Relaxed crystal structures

CsLi3Cl4 (Cmcm), relaxed in r2SCAN:
{"group": "Cmcm", "cell": {"a": 4.512, "b": 31.324, "c": 5.229}, "sites": [["Cs", "4c", 0, 0.1535, 0.25], ["Li", "4c", 0, 0.033, 0.25], ["Li", "4c", 0, 0.2738, 0.25], ["Li", "4c", 0, 0.427, 0.25], ["Cl", "4c", 0, 0.3494, 0.25], ["Cl", "4c", 0, 0.5641, 0.25], ["Cl", "4c", 0, 0.7432, 0.25], ["Cl", "4c", 0, 0.9572, 0.25]]}

Li3InCl6 (C2), relaxed in r2SCAN:
{"group": "C2", "cell": {"a": 6.525, "b": 11.218, "c": 6.523, "beta": 112.92}, "sites": [["In", "2a", 0, 0, 0], ["Li", "2a", 0, 0.3449, 0], ["Li", "4c", 0.1424, 0.6712, 0.3438], ["Cl", "4c", 0.7716, -0.0016, 0.2318], ["Cl", "4c", 0.2437, 0.1694, 0.2488], ["Cl", "4c", 0.2682, 0.8473, 0.2382]]}

CsLi3Cl4 (P-62c), relaxed in r2SCAN:
{"group": "P-62c", "cell": {"a": 6.595, "c": 12.596}, "sites": [["Cs", "2d", "2/3", "1/3", 0.25], ["Li", "2a", 0, 0, 0], ["Li", "4f", "1/3", "2/3", 0.0694], ["Cl", "6g", 0.3417, 0, 0], ["Cl", "2c", "1/3", "2/3", 0.25]]}

Cs2Li5Zn2Cl11 (R3), relaxed in r2SCAN:
{"group": "R3", "cell": {"a": 6.495, "c": 45.1}, "sites": [["Cs", "3a", 0, 0, 0.2623], ["Cs", "3a", 0, 0, 0.7369], ["Li", "3a", 0, 0, -0.0004], ["Li", "3a", 0, 0, 0.3524], ["Li", "3a", 0, 0, 0.6469], ["Li", "3a", 0, 0, 0.1646], ["Li", "3a", 0, 0, 0.8346], ["Zn", "3a", 0, 0, 0.4558], ["Zn", "3a", 0, 0, 0.5434], ["Cl", "3a", 0, 0, 0.4037], ["Cl", "3a", 0, 0, 0.5955], ["Cl", "9b", 0.3436, 0, -0.0004], ["Cl", "9b", 0.337, 1.0076, 0.1337], ["Cl", "9b", 0.3297, 0.3258, 0.1989]]}

CsLiCl2 (P4/mmm), relaxed in r2SCAN:
{"group": "P4/mmm", "cell": {"a": 4.989, "c": 11.407}, "sites": [["Li", "1a", 0, 0, 0], ["Li", "1b", 0, 0, 0.5], ["Cs", "2h", 0.5, 0.5, 0.2948], ["Cl", "2e", 0, 0.5, 0.5], ["Cl", "2g", 0, 0, 0.1892]]}

Cs2Li5Zn2Cl11 (R3), relaxed in r2SCAN:
{"group": "R3", "cell": {"a": 6.405, "c": 45.448}, "sites": [["Cs", "3a", 0, 0, 0.2635], ["Cs", "3a", 0, 0, 0.7327], ["Li", "3a", 0, 0, -0.0019], ["Li", "3a", 0, 0, 0.3527], ["Li", "3a", 0, 0, 0.6435], ["Zn", "3a", 0, 0, 0.1639], ["Zn", "3a", 0, 0, 0.8323], ["Li", "3a", 0, 0, 0.4535], ["Li", "3a", 0, 0, 0.5427], ["Cl", "3a", 0, 0, 0.4028], ["Cl", "3a", 0, 0, 0.5934], ["Cl", "9b", 0.3459, 0, -0.0019], ["Cl", "9b", 0.3355, 0.0296, 0.1342], ["Cl", "9b", 0.3311, 0.3038, 0.1953]]}

Cs2Li5Zn2Cl11 (C2), relaxed in r2SCAN:
{"group": "C2", "cell": {"a": 21.834, "b": 5.76, "c": 8.695, "beta": 93.08}, "sites": [["Cs", "4c", 0.1734, 0, 0.7395], ["Zn", "4c", 0.162, 0.2175, 0.2263], ["Li", "2a", 0, 0.7218, 0], ["Li", "4c", 0.0228, 0.2408, 0.3018], ["Li", "4c", 0.0481, 0.7287, 0.3315], ["Cl", "2b", 0, -0.0172, 0.5], ["Cl", "4c", 0.0366, 0.5395, 0.7895], ["Cl", "4c", 0.0741, -0.0103, 0.1327], ["Cl", "4c", 0.112, 0.4269, 0.4131], ["Cl", "4c", 0.1881, 0.4344, 0.0334], ["Cl", "4c", 0.2284, -0.007, 0.3542]]}
